Relaxed structures from a DFT study of the reaction O-H* + AlMe2(OiPr) → O-AlMe(OiPr)* + CH4 (first ligand exchange) on amorphous HfO2 with 6.7 OH per nm²

They can include metastable forms and reference structures, such as a clean host or a free molecule. Learned potentials proposed many of the starting structures, and made any amorphous part.

A slab (AlC4H23Hf28O64), relaxed in r2SCAN+rVV10 with the first 49 atoms held:
120
Lattice="11.0452 0 0 -0.3012 10.8186 0 0 0 30" pbc="T T F"
H 3.936 6.808 6
O 4.146 7.474 6.655
H 0.503 1.544 7.021
H 2.618 3.776 7.006
O 1.034 0.885 7.479
O 1.971 3.436 7.627
H 6.892 8.544 7.691
O 1.544 9.102 7.87
O 9.528 8.735 8.066
Hf 3.057 7.979 8.209
H 4.377 10.627 8.22
O 2.018 6.307 8.3
O 4.565 9.685 8.312
O 6.901 8.256 8.61
Hf -0.088 9.996 8.558
O 10.165 4.413 8.75
Hf 2.333 1.742 8.914
O 4.261 1.958 8.916
Hf 1.026 4.792 8.981
H 6.879 6.044 8.958
O 9.872 0.572 9.287
O 6.962 5.309 9.578
O 7.57 2.533 9.751
Hf 8.725 8.243 9.782
O 1.72 0.124 9.932
Hf 5.617 9.168 10.042
O 1.548 3.061 10.13
Hf 8.717 4.309 10.109
O 3.958 7.954 10.117
Hf 5.618 2.347 10.356
O 9.403 6.454 10.39
O 10.53 9.066 10.431
O 5.564 0.263 10.567
Hf 8.797 1.012 10.78
O 7.66 9.826 10.836
O 0.983 5.385 10.872
O 5.046 4.194 10.951
O 6.887 7.56 10.973
O 9.74 2.813 11.216
Hf 6.206 5.764 11.69
O 1.466 8.172 11.661
Hf 0.732 10.249 11.7
Hf -0.152 6.857 11.828
Hf 0.517 3.438 11.92
O 7.726 4.499 11.956
O 4.279 2.08 12.061
O 6.846 1.814 12.203
Hf 3.387 7.977 12.179
O 5.192 9.052 12.168
O 9.972 0.157 12.254
O 0.987 1.479 12.335
O 4.176 6.119 12.329
Hf 5.176 0.306 12.649
O 10.297 5.046 12.601
O 2.808 10.185 12.571
Hf 4.018 3.993 12.747
O 9.42 8.107 12.783
Hf 7.389 8.666 12.765
O 2.082 3.855 13.15
O 6.802 6.854 13.504
O 6.698 10.437 13.49
Hf 7.492 3.141 13.6
O 5.763 4.258 13.589
O 0.472 9.916 13.736
O 0.394 6.883 13.914
Hf 10.784 1.059 13.978
O 8.864 1.722 14.236
O 10.954 3.157 14.211
O 3.022 8.128 14.255
O 4.438 0.242 14.542
Hf 10.185 5.162 14.586
Hf 10.157 8.616 14.739
O 8.268 4.669 14.807
H 5.713 5.008 14.776
Hf 2.283 10.142 14.76
O 7.983 8.78 14.857
O 6.57 1.865 15.015
O 3.136 5.216 14.957
Hf 7.918 0.138 15.132
O 1.559 1.239 15.075
Hf 1.806 3.329 15.134
O 3.861 2.895 15.273
Hf 1.893 6.843 15.352
O 9.642 10.54 15.399
Hf 7.387 6.726 15.509
O 9.466 6.859 15.597
O 5.733 5.471 15.706
O 0.718 5.046 15.828
O 0.997 8.631 15.883
Hf 5.002 1.431 16.124
Hf 4.137 4.629 16.637
H 5.308 7.662 16.748
O 6.214 7.976 16.656
O 3.153 10.783 16.725
O 6.248 10.752 16.698
H 6.105 9.784 16.86
O 3.045 6.483 17.139
O 2.372 3.552 17.241
O 5.489 3.105 17.301
H 2.839 0.033 17.461
O 7.675 5.556 17.508
H 1.698 4.068 17.699
H 10.311 5.342 17.824
H 8.774 7.25 17.834
H 2.937 6.868 18.011
Al 6.606 4.216 18.186
C 8.498 6.349 18.396
O 5.121 5.252 18.492
H 5.292 6.187 18.632
C 9.787 5.624 18.739
H 8.335 2.619 19.165
H 9.591 4.729 19.33
H 10.441 6.282 19.317
H 6.879 7.436 19.317
C 7.476 3.16 19.577
C 7.728 6.819 19.622
H 6.775 2.397 19.929
H 7.378 5.985 20.234
H 8.374 7.438 20.247
H 7.838 3.703 20.452
